Relaxed structures from a DFT study of Si2Cl6 adsorbed on Si-terminated PtSi(011) (axes b < a < c)

They can include metastable forms and reference structures, such as a clean host or a free molecule. Learned potentials proposed many of the starting structures, and made any amorphous part.

A slab (Cl6Pt48Si50), relaxed in rev-vdW-DF2 with the first 48 atoms held:
104
Lattice="13.2958 0 0 -5.9615 11.8844 0 0 0 27.5" pbc="T T F"
Si 6.135 1.099 6
Si 12.101 1.52 6
Si 1.321 4.07 6
Si 7.286 4.491 6
Si -3.494 7.041 6
Si 2.472 7.462 6
Si 4.988 10.012 6
Si -2.342 10.433 6
Pt 3.877 0.831 6.859
Pt 8.06 2.352 6.859
Pt -0.938 3.802 6.859
Pt 3.245 5.323 6.859
Pt 7.544 6.773 6.859
Pt -1.569 8.294 6.859
Pt 2.729 9.744 6.859
Pt 6.912 11.265 6.859
Pt 10.164 0.376 7.21
Pt 1.167 1.826 7.21
Pt 5.35 3.347 7.21
Pt 9.648 4.797 7.21
Pt 0.535 6.318 7.21
Pt 4.834 7.768 7.21
Pt -4.279 9.289 7.21
Pt 0.019 10.739 7.21
Si 7.906 0.108 8.069
Si 10.422 2.658 8.069
Si 3.091 3.079 8.069
Si 5.607 5.629 8.069
Si -1.723 6.051 8.069
Si 0.793 8.601 8.069
Si 6.758 9.022 8.069
Si -4.021 11.572 8.069
Si 4.608 0.151 9.099
Si 7.124 2.701 9.099
Si -0.206 3.122 9.099
Si 2.31 5.672 9.099
Si 8.275 6.093 9.099
Si -2.505 8.643 9.099
Si 3.461 9.065 9.099
Si 5.977 11.615 9.099
Pt 0.567 0.984 9.958
Pt 4.866 2.433 9.958
Pt 9.049 3.955 9.958
Pt 0.051 5.405 9.958
Pt 4.234 6.926 9.958
Pt 8.533 8.376 9.958
Pt -0.58 9.897 9.958
Pt 3.719 11.347 9.958
Pt 6.953 0.474 10.267
Pt 11.175 1.971 10.267
Pt 2.139 3.444 10.267
Pt 6.362 4.941 10.265
Pt -2.675 6.415 10.266
Pt 1.547 7.913 10.265
Pt 5.806 9.388 10.264
Pt -3.268 10.883 10.265
Si 2.844 1.301 11.12
Si 8.944 1.641 11.122
Si -1.97 4.273 11.123
Si 4.129 4.615 11.115
Si 6.511 7.244 11.118
Si -0.685 7.582 11.121
Si 1.697 10.215 11.119
Si 7.796 10.555 11.12
Si -0.438 1.228 12.29
Si 5.535 1.643 12.286
Si 8.045 4.198 12.289
Si 0.715 4.618 12.29
Si 3.233 7.168 12.292
Si 9.2 7.587 12.288
Si -1.583 10.139 12.289
Si 4.385 10.561 12.289
Pt 1.543 2.429 13.047
Pt 5.717 3.955 13.046
Pt 10.026 5.4 13.048
Pt 0.905 6.93 13.045
Pt 5.214 8.373 13.038
Pt -3.909 9.897 13.049
Pt 10.532 0.986 13.05
Pt 0.397 11.342 13.05
Pt 3.575 0.427 13.199
Pt 7.835 1.905 13.2
Pt -1.239 3.401 13.203
Pt 3.019 4.876 13.189
Pt 7.242 6.369 13.195
Pt -1.795 7.846 13.199
Pt 2.428 9.342 13.195
Pt 6.688 10.819 13.199
Si 3.814 2.72 14.14
Si 1.294 0.171 14.169
Si 9.776 3.146 14.167
Si -1.001 5.693 14.167
Si 4.965 6.114 14.18
Si 7.477 8.66 14.152
Si 0.147 9.082 14.167
Si 2.666 11.636 14.165
Cl 1.837 5.314 16.85
Cl 3.493 8.748 16.779
Cl 4.862 3.947 17.346
Cl 6.464 7.369 17.485
Si 3.512 5.334 18.032
Si 4.494 7.488 18.049
Cl 2.974 4.821 19.941
Cl 4.401 8.257 19.945

A slab (Cl6Pt48Si50), relaxed in rev-vdW-DF2 with the first 48 atoms held:
104
Lattice="13.2958 0 0 -5.9615 11.8844 0 0 0 27.5" pbc="T T F"
Si 6.135 1.099 6
Si 12.101 1.52 6
Si 1.321 4.07 6
Si 7.286 4.491 6
Si -3.494 7.041 6
Si 2.472 7.462 6
Si 4.988 10.012 6
Si -2.342 10.433 6
Pt 3.877 0.831 6.859
Pt 8.06 2.352 6.859
Pt -0.938 3.802 6.859
Pt 3.245 5.323 6.859
Pt 7.544 6.773 6.859
Pt -1.569 8.294 6.859
Pt 2.729 9.744 6.859
Pt 6.912 11.265 6.859
Pt 10.164 0.376 7.21
Pt 1.167 1.826 7.21
Pt 5.35 3.347 7.21
Pt 9.648 4.797 7.21
Pt 0.535 6.318 7.21
Pt 4.834 7.768 7.21
Pt -4.279 9.289 7.21
Pt 0.019 10.739 7.21
Si 7.906 0.108 8.069
Si 10.422 2.658 8.069
Si 3.091 3.079 8.069
Si 5.607 5.629 8.069
Si -1.723 6.051 8.069
Si 0.793 8.601 8.069
Si 6.758 9.022 8.069
Si -4.021 11.572 8.069
Si 4.608 0.151 9.099
Si 7.124 2.701 9.099
Si -0.206 3.122 9.099
Si 2.31 5.672 9.099
Si 8.275 6.093 9.099
Si -2.505 8.643 9.099
Si 3.461 9.065 9.099
Si 5.977 11.615 9.099
Pt 0.567 0.984 9.958
Pt 4.866 2.433 9.958
Pt 9.049 3.955 9.958
Pt 0.051 5.405 9.958
Pt 4.234 6.926 9.958
Pt 8.533 8.376 9.958
Pt -0.58 9.897 9.958
Pt 3.719 11.347 9.958
Pt 6.952 0.474 10.265
Pt 11.175 1.971 10.266
Pt 2.139 3.445 10.267
Pt 6.361 4.942 10.266
Pt -2.676 6.415 10.266
Pt 1.547 7.913 10.265
Pt 5.806 9.386 10.266
Pt -3.267 10.883 10.267
Si 2.844 1.302 11.122
Si 8.942 1.642 11.119
Si -1.97 4.273 11.122
Si 4.13 4.612 11.122
Si 6.513 7.244 11.119
Si -0.686 7.584 11.12
Si 1.698 10.216 11.116
Si 7.797 10.555 11.118
Si -0.435 1.228 12.288
Si 5.53 1.65 12.288
Si 8.048 4.198 12.288
Si 0.72 4.617 12.289
Si 3.231 7.17 12.291
Si 9.204 7.587 12.287
Si -1.587 10.142 12.287
Si 4.387 10.557 12.288
Pt 10.534 0.985 13.045
Pt 1.545 2.43 13.049
Pt 5.721 3.957 13.05
Pt 0.903 6.926 13.042
Pt 5.214 8.371 13.047
Pt 0.394 11.347 13.043
Pt 10.029 5.399 13.05
Pt -3.91 9.898 13.051
Pt 3.575 0.431 13.201
Pt 7.834 1.907 13.199
Pt -1.237 3.4 13.201
Pt 3.021 4.875 13.202
Pt 7.247 6.369 13.198
Pt -1.794 7.848 13.2
Pt 2.426 9.343 13.195
Pt 6.69 10.817 13.195
Si 2.66 11.634 14.147
Si 1.296 0.175 14.168
Si 3.814 2.723 14.169
Si 9.778 3.142 14.168
Si -0.997 5.693 14.167
Si 4.967 6.114 14.163
Si 7.484 8.658 14.156
Si 0.142 9.092 14.162
Cl 2.442 7.44 16.731
Cl 5.287 11.075 16.741
Cl 6.158 7.969 17.629
Cl 1.528 10.518 17.68
Si 2.731 8.915 18.123
Si 4.987 9.582 18.114
Cl 2.247 8.193 19.977
Cl 5.504 10.268 19.972

A slab (Cl6Pt48Si50), relaxed in rev-vdW-DF2 with the first 48 atoms held:
104
Lattice="13.2958 0 0 -5.9615 11.8844 0 0 0 27.5" pbc="T T F"
Si 6.135 1.099 6
Si 12.101 1.52 6
Si 1.321 4.07 6
Si 7.286 4.491 6
Si -3.494 7.041 6
Si 2.472 7.462 6
Si 4.988 10.012 6
Si -2.342 10.433 6
Pt 3.877 0.831 6.859
Pt 8.06 2.352 6.859
Pt -0.938 3.802 6.859
Pt 3.245 5.323 6.859
Pt 7.544 6.773 6.859
Pt -1.569 8.294 6.859
Pt 2.729 9.744 6.859
Pt 6.912 11.265 6.859
Pt 10.164 0.376 7.21
Pt 1.167 1.826 7.21
Pt 5.35 3.347 7.21
Pt 9.648 4.797 7.21
Pt 0.535 6.318 7.21
Pt 4.834 7.768 7.21
Pt -4.279 9.289 7.21
Pt 0.019 10.739 7.21
Si 7.906 0.108 8.069
Si 10.422 2.658 8.069
Si 3.091 3.079 8.069
Si 5.607 5.629 8.069
Si -1.723 6.051 8.069
Si 0.793 8.601 8.069
Si 6.758 9.022 8.069
Si -4.021 11.572 8.069
Si 4.608 0.151 9.099
Si 7.124 2.701 9.099
Si -0.206 3.122 9.099
Si 2.31 5.672 9.099
Si 8.275 6.093 9.099
Si -2.505 8.643 9.099
Si 3.461 9.065 9.099
Si 5.977 11.615 9.099
Pt 0.567 0.984 9.958
Pt 4.866 2.433 9.958
Pt 9.049 3.955 9.958
Pt 0.051 5.405 9.958
Pt 4.234 6.926 9.958
Pt 8.533 8.376 9.958
Pt -0.58 9.897 9.958
Pt 3.719 11.347 9.958
Pt 6.953 0.474 10.267
Pt 11.175 1.971 10.267
Pt 2.139 3.444 10.267
Pt 6.362 4.941 10.265
Pt -2.675 6.415 10.266
Pt 1.547 7.913 10.265
Pt 5.806 9.388 10.264
Pt -3.268 10.883 10.266
Si 2.844 1.301 11.12
Si 8.944 1.641 11.122
Si -1.97 4.273 11.123
Si 4.129 4.615 11.116
Si 6.511 7.244 11.118
Si -0.684 7.582 11.121
Si 1.697 10.216 11.119
Si 7.796 10.555 11.121
Si -0.437 1.228 12.29
Si 5.535 1.643 12.286
Si 8.045 4.199 12.289
Si 0.716 4.618 12.29
Si 3.233 7.169 12.292
Si 9.2 7.587 12.288
Si -1.583 10.139 12.289
Si 4.386 10.561 12.289
Pt 1.543 2.429 13.047
Pt 5.718 3.955 13.046
Pt 10.026 5.4 13.048
Pt 0.905 6.93 13.045
Pt 5.215 8.373 13.037
Pt -3.909 9.897 13.049
Pt 10.532 0.986 13.05
Pt 0.397 11.342 13.05
Pt 3.576 0.427 13.199
Pt 7.835 1.906 13.2
Pt -1.238 3.401 13.203
Pt 3.019 4.876 13.189
Pt 7.242 6.369 13.195
Pt -1.795 7.846 13.199
Pt 2.428 9.342 13.195
Pt 6.688 10.819 13.2
Si 3.814 2.72 14.141
Si 1.294 0.171 14.169
Si 9.776 3.146 14.167
Si -1.001 5.693 14.167
Si 4.966 6.114 14.181
Si 7.477 8.661 14.152
Si 0.147 9.083 14.167
Si 2.666 11.636 14.164
Cl 3.468 8.746 16.773
Cl 1.845 5.297 16.855
Cl 4.886 3.963 17.343
Cl 6.452 7.403 17.488
Si 3.523 5.335 18.033
Si 4.48 7.5 18.048
Cl 2.996 4.815 19.943
Cl 4.374 8.272 19.942

A slab (Cl6Pt48Si50), relaxed in rev-vdW-DF2 with the first 48 atoms held:
104
Lattice="13.2958 0 0 -5.9615 11.8844 0 0 0 27.5" pbc="T T F"
Si 6.135 1.099 6
Si 12.101 1.52 6
Si 1.321 4.07 6
Si 7.286 4.491 6
Si -3.494 7.041 6
Si 2.472 7.462 6
Si 4.988 10.012 6
Si -2.342 10.433 6
Pt 3.877 0.831 6.859
Pt 8.06 2.352 6.859
Pt -0.938 3.802 6.859
Pt 3.245 5.323 6.859
Pt 7.544 6.773 6.859
Pt -1.569 8.294 6.859
Pt 2.729 9.744 6.859
Pt 6.912 11.265 6.859
Pt 10.164 0.376 7.21
Pt 1.167 1.826 7.21
Pt 5.35 3.347 7.21
Pt 9.648 4.797 7.21
Pt 0.535 6.318 7.21
Pt 4.834 7.768 7.21
Pt -4.279 9.289 7.21
Pt 0.019 10.739 7.21
Si 7.906 0.108 8.069
Si 10.422 2.658 8.069
Si 3.091 3.079 8.069
Si 5.607 5.629 8.069
Si -1.723 6.051 8.069
Si 0.793 8.601 8.069
Si 6.758 9.022 8.069
Si -4.021 11.572 8.069
Si 4.608 0.151 9.099
Si 7.124 2.701 9.099
Si -0.206 3.122 9.099
Si 2.31 5.672 9.099
Si 8.275 6.093 9.099
Si -2.505 8.643 9.099
Si 3.461 9.065 9.099
Si 5.977 11.615 9.099
Pt 0.567 0.984 9.958
Pt 4.866 2.433 9.958
Pt 9.049 3.955 9.958
Pt 0.051 5.405 9.958
Pt 4.234 6.926 9.958
Pt 8.533 8.376 9.958
Pt -0.58 9.897 9.958
Pt 3.719 11.347 9.958
Pt 6.953 0.473 10.266
Pt 11.175 1.971 10.264
Pt 2.139 3.445 10.267
Pt 6.361 4.942 10.266
Pt -2.676 6.416 10.267
Pt 1.546 7.912 10.266
Pt 5.806 9.387 10.266
Pt -3.267 10.883 10.267
Si 2.844 1.302 11.122
Si 8.942 1.643 11.118
Si -1.97 4.273 11.122
Si 4.129 4.612 11.121
Si 6.514 7.244 11.118
Si -0.686 7.583 11.121
Si 1.698 10.215 11.117
Si 7.798 10.553 11.119
Si -0.435 1.227 12.288
Si 5.53 1.649 12.289
Si 8.05 4.198 12.289
Si 0.719 4.618 12.289
Si 3.228 7.17 12.289
Si 9.202 7.588 12.289
Si -1.587 10.142 12.288
Si 4.389 10.556 12.287
Pt 10.534 0.986 13.039
Pt 1.544 2.43 13.05
Pt 5.722 3.956 13.048
Pt 5.214 8.369 13.046
Pt 0.394 11.346 13.045
Pt 10.03 5.399 13.05
Pt 0.904 6.928 13.05
Pt -3.91 9.898 13.051
Pt 3.575 0.431 13.201
Pt 7.834 1.906 13.199
Pt -1.237 3.4 13.201
Pt 3.02 4.874 13.201
Pt 7.249 6.37 13.196
Pt -1.794 7.847 13.2
Pt 2.426 9.343 13.196
Pt 6.689 10.815 13.196
Si 4.968 6.112 14.15
Si 2.661 11.635 14.142
Si 1.295 0.173 14.167
Si 3.813 2.721 14.169
Si 9.779 3.141 14.169
Si -0.998 5.692 14.167
Si 7.482 8.66 14.17
Si 0.141 9.091 14.166
Cl 2.712 7.73 16.685
Cl 5.422 11.354 16.722
Cl 5.919 7.568 17.625
Cl 2.294 11.432 17.916
Si 4.069 8.314 18.106
Si 4.174 10.659 18.192
Cl 3.486 7.591 19.931
Cl 4.894 11.241 20.018

A slab (Cl6Pt48Si50), relaxed in rev-vdW-DF2 with the first 48 atoms held:
104
Lattice="13.2958 0 0 -5.9615 11.8844 0 0 0 27.5" pbc="T T F"
Si 6.135 1.099 6
Si 12.101 1.52 6
Si 1.321 4.07 6
Si 7.286 4.491 6
Si -3.494 7.041 6
Si 2.472 7.462 6
Si 4.988 10.012 6
Si -2.342 10.433 6
Pt 3.877 0.831 6.859
Pt 8.06 2.352 6.859
Pt -0.938 3.802 6.859
Pt 3.245 5.323 6.859
Pt 7.544 6.773 6.859
Pt -1.569 8.294 6.859
Pt 2.729 9.744 6.859
Pt 6.912 11.265 6.859
Pt 10.164 0.376 7.21
Pt 1.167 1.826 7.21
Pt 5.35 3.347 7.21
Pt 9.648 4.797 7.21
Pt 0.535 6.318 7.21
Pt 4.834 7.768 7.21
Pt -4.279 9.289 7.21
Pt 0.019 10.739 7.21
Si 7.906 0.108 8.069
Si 10.422 2.658 8.069
Si 3.091 3.079 8.069
Si 5.607 5.629 8.069
Si -1.723 6.051 8.069
Si 0.793 8.601 8.069
Si 6.758 9.022 8.069
Si -4.021 11.572 8.069
Si 4.608 0.151 9.099
Si 7.124 2.701 9.099
Si -0.206 3.122 9.099
Si 2.31 5.672 9.099
Si 8.275 6.093 9.099
Si -2.505 8.643 9.099
Si 3.461 9.065 9.099
Si 5.977 11.615 9.099
Pt 0.567 0.984 9.958
Pt 4.866 2.433 9.958
Pt 9.049 3.955 9.958
Pt 0.051 5.405 9.958
Pt 4.234 6.926 9.958
Pt 8.533 8.376 9.958
Pt -0.58 9.897 9.958
Pt 3.719 11.347 9.958
Pt 6.953 0.474 10.265
Pt 11.175 1.97 10.267
Pt 2.138 3.445 10.265
Pt 6.361 4.942 10.264
Pt -2.676 6.416 10.267
Pt 1.546 7.913 10.266
Pt 5.805 9.386 10.266
Pt -3.268 10.884 10.266
Si 2.847 1.303 11.115
Si 8.944 1.64 11.119
Si -1.97 4.273 11.122
Si 4.129 4.612 11.118
Si 6.513 7.244 11.121
Si -0.686 7.583 11.123
Si 1.696 10.216 11.121
Si 7.796 10.553 11.119
Si -0.44 1.228 12.286
Si 5.532 1.647 12.292
Si 8.047 4.198 12.289
Si 0.719 4.616 12.289
Si 3.231 7.168 12.288
Si 9.201 7.587 12.29
Si -1.581 10.137 12.29
Si 4.385 10.558 12.289
Pt 1.545 2.426 13.046
Pt 5.719 3.958 13.038
Pt 0.905 6.926 13.048
Pt 5.211 8.37 13.049
Pt -3.909 9.896 13.046
Pt 0.4 11.343 13.045
Pt 10.533 0.983 13.05
Pt 10.028 5.399 13.05
Pt 3.578 0.428 13.189
Pt 7.836 1.902 13.195
Pt -1.236 3.4 13.2
Pt 3.019 4.871 13.196
Pt 7.245 6.372 13.2
Pt -1.793 7.845 13.203
Pt 2.43 9.34 13.199
Pt 6.686 10.814 13.199
Si 1.294 0.172 14.139
Si 3.812 2.722 14.18
Si 9.778 3.143 14.164
Si -0.998 5.691 14.167
Si 4.962 6.108 14.155
Si 7.481 8.661 14.168
Si 0.15 9.085 14.167
Si 2.664 11.631 14.166
Cl 6.821 2.45 16.779
Cl -1.546 11.379 16.844
Cl 1.899 1.655 17.349
Cl 4.316 4.554 17.497
Si 3.725 1.016 18.034
Si 5.259 2.818 18.055
Cl 3.487 0.303 19.939
Cl 5.998 3.053 19.951
